Relaxed point defects in GeBe4S6 (I-42d)

Each is one defect in a periodic cell, named by the atoms that it adds and removes. Nearby atoms may have rearranged, and its site needn't be the most stable one. Unless it was free, the lattice is the bulk crystal's, which may come from another functional.

Be in place of one S atom (Be33Ge8S47, charge -2), loosely relaxed in r2SCAN:
88
Lattice="0 9.8807 0 9.8807 4.9404 0 2.4702 -2.4702 -14.6985" pbc="T T T"
Ge 7.372 2.423 -14.628
Ge 7.429 7.478 -14.588
S 3.643 -1.097 -13.492
S 11.064 6.136 -13.475
S 10.992 11.083 -13.481
S 3.761 3.766 -13.426
S 8.642 3.791 -13.4
S 8.809 8.772 -13.441
S 6.174 1.096 -13.306
S 6.164 6.56 -12.936
Be 2.359 4.904 -12.283
Be 9.939 7.416 -12.277
Be 2.41 0.041 -12.224
Be 4.956 2.448 -12.228
Be 9.856 2.486 -12.217
Be 7.417 4.983 -12.106
Be 4.418 7.608 -12.093
Be 7.504 9.688 -11.984
Be 6.205 8.071 -11.243
S 3.468 6.132 -11.092
S 8.866 6.119 -11.066
S 3.704 1.24 -11.047
S 6.141 3.722 -11.016
S 11.09 3.701 -11.019
S 11.097 8.631 -11.014
S 8.714 11.115 -10.985
Be 4.913 9.621 -10.149
Be 4.952 5.148 -9.979
Be 7.836 7.576 -10.025
Be 2.525 2.489 -9.806
Be 7.443 2.481 -9.782
Be 2.402 7.402 -9.791
Be 9.932 9.919 -9.763
Be 9.895 4.886 -9.742
S 6.063 6.873 -9.543
S 6.114 1.122 -8.791
S 3.85 3.754 -8.666
S 3.734 8.567 -8.66
S 8.637 3.687 -8.593
S 11.096 6.248 -8.607
S 8.861 8.596 -8.561
S 11.051 11.196 -8.541
Ge 2.481 -0.023 -7.363
Ge 7.108 5.114 -7.401
Ge 7.407 9.843 -7.405
Ge 2.519 4.945 -7.339
S 3.791 1.256 -6.079
S 1.224 3.645 -6.057
S 3.822 6.204 -6.055
S 6.144 8.544 -6.095
S 1.196 8.579 -6.052
S 8.675 11.135 -6.073
S 8.724 6.179 -6.002
S 6.113 3.533 -5.934
Be 2.5 2.44 -4.879
Be 9.867 4.932 -4.862
Be 2.501 7.399 -4.894
Be 7.467 7.362 -4.895
Be 4.972 9.844 -4.879
Be 9.875 9.866 -4.882
Be 4.975 4.849 -4.849
Be 7.395 12.306 -4.841
S 1.249 6.189 -3.676
S 6.158 6.198 -3.662
S 3.717 8.607 -3.653
S 8.645 8.622 -3.652
S 1.263 1.234 -3.648
S 8.656 3.648 -3.64
S 3.695 3.658 -3.632
S 6.176 11.075 -3.614
Be 2.476 4.935 -2.47
Be 7.382 4.926 -2.507
Be 9.884 7.4 -2.479
Be 2.488 9.872 -2.451
Be 4.936 2.442 -2.434
Be 4.937 7.392 -2.424
Be 7.401 9.846 -2.43
Be 9.905 12.349 -2.45
S 1.317 3.634 -1.282
S 6.209 3.659 -1.267
S 8.534 6.238 -1.334
S 8.607 11.162 -1.277
S 3.632 6.219 -1.225
S 1.303 8.601 -1.23
S 6.187 8.588 -1.194
S 3.648 11.159 -1.227
Ge 0.035 4.938 -0.02
Ge 9.809 4.967 -0.039

Be in place of one S atom (Be33Ge8S47, charge -4), loosely relaxed in r2SCAN:
88
Lattice="0 9.8807 0 9.8807 4.9404 0 2.4702 -2.4702 -14.6985" pbc="T T T"
Ge 7.425 2.465 -14.673
Ge 7.376 7.42 -14.651
Ge 2.602 -2.148 -14.65
S 3.735 3.783 -13.503
S 6.186 5.928 -13.505
S 11.109 11.085 -13.455
S 6.152 1.227 -13.379
S 8.781 3.735 -13.438
S 11.184 6.045 -13.368
S 8.596 8.691 -13.315
S 4.415 8.735 -12.703
Be 9.99 2.434 -12.255
Be 4.944 2.551 -12.27
Be 2.396 4.902 -12.289
Be 7.501 4.884 -12.252
Be 9.876 7.368 -12.246
Be 2.751 -0.036 -12.066
Be 5.151 6.979 -12.073
Be 7.206 9.935 -11.879
S 3.723 5.924 -11.051
S 8.703 6.117 -11.057
S 3.714 1.489 -10.989
S 6.213 3.706 -11.025
S 11.206 3.716 -11.018
Be 5.696 8.647 -11.027
S 11.036 8.651 -11.034
S 8.709 11.177 -11
Be 7.206 7.36 -10.161
Be 5.154 0.43 -9.982
Be 2.765 7.453 -9.975
Be 2.385 2.52 -9.763
Be 7.507 2.53 -9.8
Be 4.947 4.856 -9.767
Be 9.977 4.99 -9.793
Be 9.875 9.923 -9.812
S 4.435 8.546 -9.336
S 6.156 6.174 -8.655
S 8.59 8.6 -8.737
S 11.17 11.244 -8.681
S 6.182 1.494 -8.556
S 8.79 3.674 -8.608
S 11.074 6.241 -8.596
S 3.727 3.624 -8.545
Ge 2.573 -0.306 -7.432
Ge 7.433 4.936 -7.366
Ge 7.373 9.882 -7.414
Ge 2.444 4.978 -7.348
S 1.138 3.676 -6.091
S 6.102 3.679 -6.062
S 3.699 6.282 -6.063
S 6.056 8.626 -6.118
S 8.666 11.155 -6.104
S 3.702 1.28 -6.035
S 8.667 6.233 -6.04
S 1.024 8.582 -5.886
Be 2.44 2.432 -4.912
Be 7.369 2.459 -4.893
Be 4.876 4.965 -4.897
Be 7.339 7.429 -4.929
Be 4.867 9.921 -4.889
Be 9.845 9.892 -4.889
Be 9.813 4.921 -4.789
Be 2.348 7.438 -4.837
S 1.185 1.28 -3.659
S 3.662 3.678 -3.684
S 6.083 6.217 -3.729
S 3.677 8.625 -3.671
S 8.585 8.651 -3.723
S 6.137 11.127 -3.664
S 8.547 3.649 -3.644
S 1.184 6.148 -3.635
Be 2.435 4.898 -2.464
Be 7.317 4.946 -2.525
Be 4.896 7.42 -2.461
Be 9.749 7.379 -2.493
Be 2.396 9.836 -2.473
Be 7.375 9.876 -2.474
Be 4.883 2.455 -2.449
Be 9.847 12.363 -2.428
S 8.406 6.247 -1.45
S 1.244 3.582 -1.283
S 6.19 3.631 -1.293
S 3.637 6.193 -1.29
S 1.235 8.589 -1.328
S 6.204 8.609 -1.258
S 3.589 11.146 -1.254
S 8.547 11.133 -1.249
Ge 9.874 9.836 -0.005

Be in place of one S atom (Be33Ge8S47, charge +1, atomic moments summing to 0.6 μB), relaxed in r2SCAN:
88
Lattice="0 9.8807 0 9.8807 4.9404 0 2.4702 -2.4702 -14.6985" pbc="T T T"
Ge 7.459 7.351 -14.655
Ge 12.261 7.455 -14.658
Ge 2.785 -2.163 -14.625
S 11.222 11.21 -13.459
S 6.004 1.061 -13.43
S 8.68 3.738 -13.416
S 3.747 3.773 -13.396
S 6.105 6.048 -13.412
S 10.969 6.055 -13.379
S 8.706 8.705 -13.398
Be 9.92 2.442 -12.289
Be 4.849 2.467 -12.224
Be 7.41 4.875 -12.192
Be 2.452 4.992 -12.248
Be 9.843 7.404 -12.186
Be 7.411 9.817 -12.2
Be 5.221 7.14 -11.972
Be 2.173 0.272 -11.92
S 8.656 11.102 -11.065
S 3.698 1.226 -10.984
S 6.128 3.647 -11.027
S 11.083 3.683 -10.993
S 3.727 6.182 -10.998
S 8.635 6.152 -10.993
S 6.147 8.634 -10.988
S 11.085 8.657 -11.03
Be 7.404 2.432 -9.83
Be 2.428 2.503 -9.784
Be 4.935 4.9 -9.781
Be 9.844 4.922 -9.764
Be 2.472 7.414 -9.779
Be 7.416 7.378 -9.764
Be 4.907 9.855 -9.755
Be 9.861 9.875 -9.818
S 6.112 1.272 -8.624
S 3.745 3.631 -8.604
S 8.68 3.608 -8.616
S 6.103 6.206 -8.606
S 11.036 6.227 -8.608
S 3.748 8.57 -8.587
S 8.699 8.578 -8.613
S 11.049 11.168 -8.626
Ge 2.443 -0.01 -7.327
Ge 2.45 4.935 -7.337
Ge 7.397 4.908 -7.334
Ge 7.401 9.862 -7.336
S 3.752 1.28 -6.081
S 1.159 3.645 -6.074
S 6.096 3.628 -6.07
S 3.748 6.218 -6.069
S 8.685 6.214 -6.081
S 1.155 8.563 -6.074
S 6.104 8.575 -6.074
S 8.685 11.157 -6.067
Be 2.453 2.456 -4.9
Be 4.942 4.937 -4.875
Be 9.855 4.916 -4.887
Be 2.452 7.387 -4.878
Be 7.395 7.394 -4.881
Be 4.922 9.866 -4.884
Be 9.868 9.873 -4.867
Be 7.394 12.339 -4.877
S 1.215 1.234 -3.71
S 3.7 3.675 -3.687
S 8.636 3.669 -3.685
S 1.214 6.174 -3.652
S 6.169 6.174 -3.666
S 3.704 8.612 -3.686
S 8.636 8.623 -3.682
S 6.138 11.119 -3.671
Be 4.957 2.513 -2.486
Be 2.505 4.945 -2.512
Be 7.45 4.933 -2.46
Be 9.805 7.328 -2.51
Be 4.929 7.391 -2.476
Be 2.385 9.794 -2.536
Be 7.401 9.879 -2.486
Be 9.871 12.38 -2.436
S 1.289 3.579 -1.288
S 6.253 3.607 -1.265
S 3.609 6.231 -1.275
S 8.596 6.222 -1.283
S 1.294 8.599 -1.287
S 6.248 8.558 -1.282
S 3.604 11.136 -1.277
S 8.517 11.21 -1.29
Be 2.371 2.36 -0.064
Ge 4.944 4.93 -0.048

Be in place of one S atom (Be33Ge8S47, charge +3, atomic moments summing to 0.3 μB), relaxed in r2SCAN:
88
Lattice="0 9.8807 0 9.8807 4.9404 0 2.4702 -2.4702 -14.6985" pbc="T T T"
S 3.779 -1.167 -13.468
S 6.143 1.182 -13.472
S 3.769 3.762 -13.464
S 8.705 3.79 -13.466
S 11.074 6.112 -13.453
S 11.072 11.072 -13.469
S 6.153 6.15 -13.428
S 8.695 8.689 -13.428
Be 4.736 7.228 -12.476
Be 7.658 10.143 -12.49
Be 2.479 -0.003 -12.267
Be 4.958 2.48 -12.289
Be 9.914 2.506 -12.304
Be 2.458 4.916 -12.294
Be 7.425 4.938 -12.257
Be 9.913 7.404 -12.268
S 3.767 1.21 -11.069
S 6.16 3.722 -11.065
S 11.112 3.721 -11.053
S 3.716 6.167 -11.065
S 11.115 8.638 -11.061
S 8.698 11.153 -11.059
S 8.67 6.182 -11.047
Be 2.5 2.461 -9.884
Be 7.417 2.506 -9.894
Be 4.909 4.912 -9.898
Be 2.441 7.379 -9.919
Be 9.918 9.891 -9.893
Be 4.895 0.105 -9.774
Be 9.898 4.944 -9.838
Be 7.567 7.325 -9.756
S 6.139 1.296 -8.696
S 3.789 3.64 -8.667
S 8.694 3.655 -8.661
S 11.089 6.234 -8.666
S 6.147 6.252 -8.672
S 3.783 8.605 -8.679
S 8.722 8.604 -8.688
S 11.059 11.198 -8.669
Ge 2.442 4.909 -7.449
Be 4.96 7.432 -7.389
Ge 7.457 9.922 -7.434
Ge 2.416 0.035 -7.309
Ge 7.455 4.884 -7.306
S 3.774 1.307 -6.114
S 6.102 3.633 -6.095
S 1.194 3.675 -6.114
S 3.769 6.24 -6.125
S 8.723 6.237 -6.107
S 1.142 8.585 -6.093
S 6.129 8.609 -6.111
S 8.692 11.168 -6.108
Be 2.479 2.491 -4.903
Be 9.878 4.947 -4.856
Be 7.454 7.364 -4.87
Be 2.43 7.471 -4.872
Be 9.885 9.891 -4.894
Be 7.402 12.346 -4.887
Be 4.995 4.92 -4.85
Be 4.882 9.931 -4.848
S 1.238 1.276 -3.711
S 3.708 3.711 -3.71
S 8.64 3.683 -3.7
S 1.239 6.205 -3.714
S 6.178 6.209 -3.699
S 3.699 8.641 -3.703
S 8.643 8.636 -3.717
S 6.169 11.134 -3.701
Be 4.939 2.491 -2.486
Be 7.42 4.942 -2.496
Be 2.468 4.957 -2.499
Be 4.937 7.431 -2.477
Be 9.884 7.425 -2.49
Be 2.455 9.904 -2.5
Be 7.411 9.887 -2.495
Be 9.878 12.355 -2.48
S 1.304 3.656 -1.308
S 6.241 3.661 -1.303
S 3.632 6.264 -1.305
S 8.576 6.254 -1.313
S 1.302 8.599 -1.307
S 6.233 8.605 -1.291
S 3.628 11.203 -1.307
S 8.58 11.177 -1.299
Ge 4.948 4.981 -0.067
Ge 9.873 4.955 -0.068
Ge 4.926 9.916 -0.063
Ge 9.883 9.881 -0.042

Be in place of one S atom (Be33Ge8S47, charge -1, atomic moments summing to 0.5 μB), loosely relaxed in r2SCAN:
88
Lattice="0 9.8807 0 9.8807 4.9404 0 2.4702 -2.4702 -14.6985" pbc="T T T"
Ge 7.383 2.444 -14.653
Ge 7.439 7.501 -14.646
S 3.658 -1.135 -13.498
S 11.074 6.118 -13.45
S 10.973 11.068 -13.488
S 3.749 3.762 -13.422
S 8.66 3.786 -13.403
S 8.761 8.759 -13.402
S 6.144 1.13 -13.35
S 6.206 6.482 -13.009
Be 2.328 4.875 -12.298
Be 4.434 7.343 -12.325
Be 9.926 7.4 -12.258
Be 2.433 0.012 -12.21
Be 4.951 2.459 -12.228
Be 9.853 2.471 -12.22
Be 7.439 4.931 -12.107
Be 7.399 9.794 -12.063
Be 6.231 8.02 -11.323
S 3.452 6.098 -11.11
S 3.74 1.217 -11.036
S 6.147 3.716 -11.007
S 11.095 3.691 -11.021
S 8.844 6.102 -11.033
S 11.083 8.613 -11.009
S 8.684 11.108 -10.993
Be 4.921 5.103 -9.983
Be 7.822 7.43 -9.852
Be 4.972 9.798 -9.922
Be 2.527 2.479 -9.805
Be 7.469 2.499 -9.772
Be 2.412 7.408 -9.8
Be 9.919 9.911 -9.779
Be 9.92 4.868 -9.727
S 5.947 6.924 -9.627
S 6.142 1.197 -8.704
S 3.844 3.749 -8.664
S 8.676 3.671 -8.574
S 11.098 6.254 -8.608
S 3.742 8.587 -8.641
S 8.837 8.599 -8.552
S 11.057 11.188 -8.56
Ge 7.155 5.117 -7.401
Ge 7.422 9.854 -7.353
Ge 2.476 -0.002 -7.341
Ge 2.516 4.949 -7.335
S 3.793 1.274 -6.073
S 1.221 3.649 -6.061
S 3.823 6.218 -6.065
S 1.198 8.586 -6.051
S 6.144 8.551 -6.087
S 8.693 11.147 -6.058
S 6.125 3.569 -5.957
S 8.735 6.189 -5.994
Be 2.499 2.454 -4.875
Be 4.977 4.871 -4.857
Be 9.874 4.937 -4.852
Be 2.502 7.406 -4.892
Be 7.469 7.367 -4.885
Be 4.966 9.857 -4.872
Be 9.887 9.872 -4.869
Be 7.402 12.332 -4.846
S 1.253 6.197 -3.671
S 6.161 6.206 -3.658
S 3.717 8.618 -3.653
S 8.648 8.63 -3.652
S 1.264 1.245 -3.648
S 3.699 3.676 -3.639
S 8.66 3.658 -3.635
S 6.178 11.093 -3.626
Be 4.939 2.461 -2.451
Be 2.478 4.946 -2.468
Be 7.386 4.933 -2.506
Be 9.887 7.407 -2.478
Be 2.48 9.876 -2.459
Be 4.936 7.401 -2.433
Be 7.408 9.86 -2.443
Be 9.901 12.347 -2.446
S 1.312 3.64 -1.279
S 6.213 3.66 -1.269
S 8.536 6.249 -1.325
S 8.599 11.16 -1.266
S 3.632 6.239 -1.224
S 1.3 8.602 -1.229
S 6.197 8.594 -1.2
S 3.638 11.178 -1.242
Ge 9.792 4.955 -0.051
Ge 0.024 4.931 -0.016

Be in place of one S atom (Be33Ge8S47, charge -3, atomic moments summing to 0.5 μB), loosely relaxed in r2SCAN:
88
Lattice="0 9.8807 0 9.8807 4.9404 0 2.4702 -2.4702 -14.6985" pbc="T T T"
Ge 2.569 -2.168 -14.67
Ge 7.44 2.469 -14.667
Ge 7.378 7.413 -14.685
S 3.738 3.75 -13.488
S 6.181 5.952 -13.493
S 11.086 11.07 -13.466
S 6.185 1.197 -13.37
S 8.775 3.751 -13.423
S 11.182 6.033 -13.373
S 8.657 8.673 -13.377
S 4.425 8.822 -12.687
Be 9.976 2.426 -12.26
Be 4.96 2.521 -12.258
Be 2.376 4.878 -12.309
Be 4.925 6.975 -12.282
Be 9.897 7.353 -12.251
Be 7.492 4.898 -12.227
Be 2.696 -0.02 -12.068
Be 7.371 9.788 -12.009
S 3.693 5.926 -11.078
S 3.685 1.483 -10.963
S 6.205 3.704 -11.026
S 11.187 3.715 -11.021
S 8.695 6.153 -11.046
Be 5.67 8.645 -11.023
S 11.033 8.649 -11.032
S 8.701 11.139 -11.011
Be 2.706 7.431 -9.975
Be 7.367 7.503 -10.04
Be 4.923 0.43 -9.769
Be 7.498 2.514 -9.826
Be 4.964 4.882 -9.782
Be 9.965 4.997 -9.789
Be 9.897 9.937 -9.806
Be 2.365 2.542 -9.742
S 4.44 8.459 -9.35
S 6.19 6.203 -8.669
S 8.656 8.615 -8.675
S 11.173 11.256 -8.678
S 6.179 1.464 -8.568
S 3.734 3.655 -8.56
S 8.783 3.658 -8.626
S 11.055 6.252 -8.584
Ge 2.546 -0.276 -7.402
Ge 7.444 4.93 -7.373
Ge 7.38 9.885 -7.379
Ge 2.455 4.99 -7.336
S 1.148 3.683 -6.09
S 6.102 3.682 -6.079
S 3.715 6.295 -6.068
S 6.055 8.626 -6.114
S 8.671 11.164 -6.098
S 3.701 1.288 -6.028
S 8.67 6.233 -6.047
S 1.037 8.585 -5.899
Be 2.444 2.443 -4.901
Be 7.37 2.468 -4.894
Be 4.884 4.969 -4.899
Be 7.343 7.423 -4.925
Be 4.867 9.926 -4.879
Be 9.856 9.894 -4.884
Be 9.818 4.925 -4.795
Be 2.362 7.439 -4.837
S 1.188 1.278 -3.662
S 3.67 3.687 -3.682
S 6.091 6.213 -3.724
S 3.68 8.625 -3.665
S 8.593 8.647 -3.726
S 6.142 11.133 -3.664
S 8.555 3.652 -3.649
S 1.195 6.151 -3.637
Be 4.889 2.464 -2.451
Be 2.442 4.899 -2.46
Be 7.326 4.942 -2.526
Be 4.898 7.412 -2.459
Be 9.76 7.378 -2.496
Be 2.394 9.835 -2.476
Be 7.383 9.875 -2.484
Be 9.851 12.357 -2.437
S 8.417 6.243 -1.44
S 1.256 3.571 -1.283
S 6.198 3.634 -1.288
S 3.64 6.191 -1.27
S 1.227 8.589 -1.329
S 6.21 8.601 -1.263
S 3.59 11.149 -1.255
S 8.556 11.126 -1.254
Ge 9.88 9.824 -0.018

Be in place of one Ge atom (Be33Ge7S48, charge -2), relaxed in r2SCAN:
88
Lattice="0 9.8807 0 9.8807 4.9404 0 2.4702 -2.4702 -14.6985" pbc="T T T"
S 3.69 -1.239 -13.464
S 11.132 11.12 -13.463
S 6.123 1.172 -13.436
S 3.752 3.765 -13.421
S 8.703 3.761 -13.42
S 6.117 6.117 -13.417
S 11.071 6.116 -13.422
S 8.7 8.71 -13.436
Be 2.523 -0.069 -12.283
Be 9.954 2.418 -12.3
Be 4.926 2.465 -12.257
Be 2.419 5.01 -12.283
Be 9.896 7.416 -12.256
Be 4.868 7.465 -12.3
Be 7.411 4.94 -12.239
Be 7.411 9.881 -12.23
S 3.729 1.232 -11.029
S 6.149 3.702 -11.03
S 11.09 3.704 -11.024
S 3.732 6.177 -11.024
S 8.674 6.178 -11.03
S 6.15 8.644 -11.034
S 11.094 8.648 -11.029
S 8.673 11.119 -11.033
Be 2.47 2.47 -9.854
Be 7.417 2.464 -9.852
Be 2.47 7.411 -9.858
Be 7.405 7.417 -9.853
Be 4.943 0.002 -9.832
Be 4.929 4.947 -9.83
Be 9.893 4.934 -9.829
Be 9.879 9.88 -9.831
S 6.125 1.297 -8.629
S 3.758 3.643 -8.63
S 8.699 3.645 -8.632
S 6.122 6.236 -8.634
S 11.065 6.238 -8.627
S 3.762 8.585 -8.631
S 8.697 8.584 -8.63
S 11.063 11.176 -8.63
Ge 2.474 -0.002 -7.357
Ge 2.468 4.939 -7.357
Ge 7.41 4.942 -7.358
Ge 7.412 9.881 -7.354
S 3.765 1.285 -6.073
S 1.178 3.656 -6.073
S 6.118 3.659 -6.074
S 3.763 6.223 -6.076
S 8.699 6.223 -6.074
S 1.182 8.598 -6.075
S 6.117 8.598 -6.073
S 8.703 11.165 -6.074
Be 2.462 2.462 -4.873
Be 4.945 4.947 -4.852
Be 2.473 7.409 -4.872
Be 7.409 7.412 -4.87
Be 4.935 9.876 -4.851
Be 7.42 12.359 -4.874
Be 9.882 4.941 -4.846
Be 9.882 9.881 -4.847
S 1.235 1.261 -3.681
S 3.704 3.682 -3.675
S 8.648 3.678 -3.682
S 1.233 6.205 -3.675
S 6.177 6.199 -3.672
S 3.705 8.622 -3.672
S 8.65 8.617 -3.674
S 6.178 11.138 -3.675
Be 2.455 4.946 -2.467
Be 4.941 7.411 -2.452
Be 7.426 9.876 -2.466
Be 4.941 2.47 -2.444
Be 7.483 4.992 -2.422
Be 9.83 7.34 -2.402
Be 2.398 9.83 -2.42
Be 9.934 12.421 -2.402
S 1.29 3.65 -1.284
S 6.243 3.654 -1.286
S 3.643 6.23 -1.268
S 6.238 8.592 -1.266
S 3.641 11.166 -1.284
S 8.594 11.17 -1.284
S 8.651 6.16 -1.242
S 1.23 8.661 -1.24
Be 0 0.001 0
Ge 0.002 4.94 -0.004
Ge 4.959 4.939 -0.004
Ge 4.922 9.881 0.001

Be in place of one Ge atom (Be33Ge7S48, charge -1, atomic moments summing to 0.7 μB), loosely relaxed in r2SCAN:
88
Lattice="0 9.8807 0 9.8807 4.9404 0 2.4702 -2.4702 -14.6985" pbc="T T T"
Ge 7.412 2.459 -14.696
Ge 7.414 7.42 -14.695
S 3.542 -1.388 -13.408
S 6.106 1.154 -13.424
S 3.763 3.766 -13.423
S 8.694 3.764 -13.426
S 6.129 6.117 -13.425
S 11.059 6.116 -13.424
S 8.716 8.727 -13.424
S 11.279 11.269 -13.408
Be 9.914 2.476 -12.262
Be 4.907 7.405 -12.263
Be 2.46 -0.032 -12.24
Be 4.931 2.464 -12.247
Be 7.411 4.94 -12.228
Be 2.481 4.973 -12.24
Be 9.891 7.417 -12.246
Be 7.411 9.881 -12.225
S 3.721 1.223 -11.038
S 6.152 3.699 -11.026
S 11.073 3.719 -10.991
S 3.749 6.162 -10.991
S 8.671 6.182 -11.026
S 6.14 8.642 -11.042
S 11.101 8.658 -11.038
S 8.682 11.12 -11.041
Be 4.937 -0.002 -9.826
Be 2.471 2.47 -9.845
Be 7.418 2.467 -9.843
Be 4.949 4.93 -9.796
Be 9.873 4.952 -9.794
Be 2.47 7.411 -9.827
Be 7.403 7.415 -9.845
Be 9.885 9.884 -9.825
S 6.125 1.293 -8.638
S 3.761 3.631 -8.623
S 8.7 3.641 -8.622
S 6.121 6.243 -8.624
S 11.061 6.252 -8.619
S 3.764 8.585 -8.626
S 8.696 8.588 -8.638
S 11.062 11.173 -8.624
Ge 2.475 0.005 -7.358
Ge 2.47 4.933 -7.356
Ge 7.41 4.943 -7.355
Ge 7.412 9.882 -7.358
S 3.768 1.286 -6.074
S 1.176 3.652 -6.076
S 6.117 3.66 -6.076
S 3.765 6.222 -6.08
S 8.696 6.224 -6.073
S 1.186 8.6 -6.078
S 6.116 8.598 -6.079
S 8.703 11.169 -6.08
Be 2.466 2.464 -4.878
Be 4.94 4.943 -4.858
Be 9.882 4.941 -4.856
Be 2.474 7.405 -4.88
Be 7.408 7.417 -4.877
Be 4.94 9.878 -4.858
Be 9.88 9.881 -4.86
Be 7.414 12.356 -4.88
S 1.237 1.262 -3.687
S 3.706 3.68 -3.668
S 8.645 3.676 -3.69
S 1.236 6.192 -3.681
S 6.169 6.199 -3.681
S 3.712 8.621 -3.681
S 8.645 8.631 -3.679
S 6.175 11.14 -3.668
Be 2.457 4.935 -2.469
Be 7.463 4.986 -2.459
Be 4.941 7.41 -2.46
Be 2.419 9.834 -2.457
Be 7.424 9.886 -2.468
Be 4.94 2.469 -2.439
Be 9.832 7.36 -2.438
Be 9.93 12.401 -2.439
S 1.284 3.637 -1.268
S 6.246 3.66 -1.271
S 3.645 6.222 -1.268
S 8.631 6.178 -1.288
S 1.25 8.642 -1.286
S 6.239 8.597 -1.268
S 3.636 11.159 -1.268
S 8.6 11.183 -1.268
Be 9.882 4.941 -0.234
Ge 0.003 4.94 0.001

Ge in place of one S atom (Be32Ge9S47, charge -2), loosely relaxed in r2SCAN:
88
Lattice="0 9.8807 0 9.8807 4.9404 0 2.4702 -2.4702 -14.6985" pbc="T T T"
Ge 7.369 2.379 -14.549
S 3.784 3.727 -13.421
S 8.86 3.879 -13.427
S 6.196 6.056 -13.4
S 11.019 6.193 -13.417
S 8.627 8.743 -13.423
S 11.21 11.192 -13.45
S 5.585 0.651 -13.332
Ge 3.918 -1.013 -13.093
Be 9.919 2.538 -12.298
Be 7.529 4.891 -12.251
Be 2.505 4.985 -12.267
Be 4.846 2.301 -12.238
Be 9.848 7.473 -12.247
Be 7.225 9.798 -12.22
Be 2.354 0.145 -12.105
Be 5.094 7.298 -12.136
S 6.156 3.629 -11.096
S 8.623 11.114 -11.118
S 11.082 3.719 -10.959
S 3.77 6.128 -10.986
S 8.691 6.194 -10.988
S 11.086 8.697 -11.041
S 3.633 1.3 -10.862
S 6.202 8.557 -10.859
Be 7.412 2.45 -9.891
Be 9.849 9.92 -9.872
Be 2.408 2.535 -9.761
Be 4.965 4.868 -9.831
Be 9.875 4.942 -9.783
Be 2.492 7.415 -9.841
Be 4.922 9.869 -9.775
Be 7.469 7.377 -9.744
S 6.132 1.303 -8.637
S 3.746 3.644 -8.588
S 8.687 3.62 -8.638
S 6.134 6.177 -8.615
S 11.018 6.251 -8.574
S 3.761 8.572 -8.598
S 8.755 8.607 -8.601
S 11.056 11.196 -8.649
Ge 2.464 0.007 -7.359
Ge 2.459 4.966 -7.36
Ge 7.428 9.894 -7.372
Ge 7.409 4.894 -7.341
S 3.768 1.293 -6.098
S 6.105 3.634 -6.063
S 1.18 3.671 -6.079
S 3.758 6.233 -6.08
S 8.7 6.214 -6.093
S 1.177 8.596 -6.091
S 6.127 8.598 -6.12
S 8.707 11.182 -6.094
Be 2.481 2.482 -4.898
Be 4.933 4.942 -4.863
Be 9.892 4.943 -4.885
Be 2.468 7.414 -4.894
Be 7.404 7.413 -4.917
Be 4.952 9.883 -4.903
Be 9.881 9.899 -4.883
Be 7.417 12.347 -4.888
S 1.244 1.269 -3.713
S 3.703 3.679 -3.687
S 8.669 3.682 -3.728
S 1.226 6.201 -3.704
S 6.177 6.21 -3.729
S 3.727 8.634 -3.738
S 8.635 8.645 -3.725
S 6.177 11.128 -3.709
Be 4.992 2.504 -2.459
Be 7.415 4.93 -2.519
Be 2.503 4.988 -2.473
Be 4.923 7.392 -2.488
Be 9.847 7.419 -2.505
Be 2.481 9.846 -2.522
Be 7.409 9.894 -2.489
Be 9.891 12.375 -2.477
S 6.288 3.671 -1.373
S 3.678 6.248 -1.351
S 8.587 6.235 -1.374
S 1.258 3.668 -1.319
S 1.306 8.598 -1.345
S 6.241 8.598 -1.31
S 3.651 11.139 -1.318
S 8.583 11.19 -1.288
Ge 0.198 0.219 -0.047
Ge 4.937 9.86 -0.012
Ge 9.874 9.902 -0.008

Ge in place of one Be atom (Be31Ge9S48, charge +2), relaxed in r2SCAN:
88
Lattice="0 9.8807 0 9.8807 4.9404 0 2.4702 -2.4702 -14.6985" pbc="T T T"
Ge 2.472 2.472 -14.671
Ge 7.429 2.454 -14.664
Ge 12.333 2.487 -14.663
Ge 7.406 7.406 -14.673
S 3.763 -1.165 -13.425
S 6.118 1.164 -13.427
S 3.765 3.774 -13.427
S 8.708 3.773 -13.425
S 6.114 6.105 -13.427
S 11.058 6.11 -13.429
S 8.703 8.71 -13.433
S 11.053 11.05 -13.424
Be 2.471 0.002 -12.223
Be 4.945 2.471 -12.244
Be 9.879 2.471 -12.238
Be 2.47 4.942 -12.224
Be 7.411 4.939 -12.221
Be 4.94 7.41 -12.243
Be 9.877 7.41 -12.245
Be 7.411 9.877 -12.224
S 3.732 1.234 -11.033
S 6.157 3.702 -11.028
S 11.094 3.708 -11.027
S 3.729 6.174 -11.029
S 8.666 6.177 -11.029
S 6.157 8.64 -11.032
S 11.091 8.648 -11.034
S 8.664 11.117 -11.032
Be 2.471 2.471 -9.873
Be 2.471 7.411 -9.863
Be 4.962 0.005 -9.839
Be 7.412 2.466 -9.843
Be 4.95 4.942 -9.834
Be 9.872 4.939 -9.833
Be 7.41 7.411 -9.844
Be 9.861 9.875 -9.839
S 6.117 1.302 -8.629
S 3.775 3.621 -8.639
S 8.707 3.645 -8.625
S 6.116 6.233 -8.624
S 11.048 6.26 -8.637
S 3.78 8.571 -8.638
S 8.706 8.576 -8.63
S 11.044 11.19 -8.638
Ge 2.535 0.065 -7.451
Ge 2.408 4.874 -7.453
Ge 7.411 4.938 -7.369
Ge 7.412 9.878 -7.389
S 3.841 6.178 -6.178
S 1.103 8.642 -6.177
S 3.764 1.289 -6.073
S 6.118 3.646 -6.083
S 1.179 3.652 -6.073
S 8.704 6.232 -6.084
S 6.125 8.596 -6.084
S 8.698 11.163 -6.085
Be 2.471 2.47 -4.884
Ge 2.472 7.408 -4.909
Be 7.412 7.412 -4.893
Be 9.806 9.831 -4.923
Be 5.016 9.929 -4.923
Be 7.411 12.347 -4.893
Be 5.005 4.889 -4.821
Be 9.818 4.99 -4.822
S 1.229 1.262 -3.677
S 3.713 3.677 -3.676
S 8.639 3.683 -3.673
S 6.183 6.196 -3.672
S 8.64 8.614 -3.674
S 6.183 11.145 -3.674
S 1.174 6.135 -3.599
S 3.768 8.684 -3.6
Be 7.41 9.88 -2.475
Be 4.953 2.469 -2.443
Be 2.536 4.88 -2.403
Be 7.411 4.94 -2.449
Be 4.996 7.343 -2.385
Be 9.87 7.411 -2.443
Be 2.404 9.941 -2.403
Be 9.825 12.417 -2.384
S 1.29 3.649 -1.27
S 6.241 3.647 -1.268
S 8.582 6.233 -1.269
S 6.236 8.599 -1.272
S 3.65 11.171 -1.271
S 8.585 11.161 -1.272
S 3.653 6.218 -1.25
S 1.288 8.603 -1.249
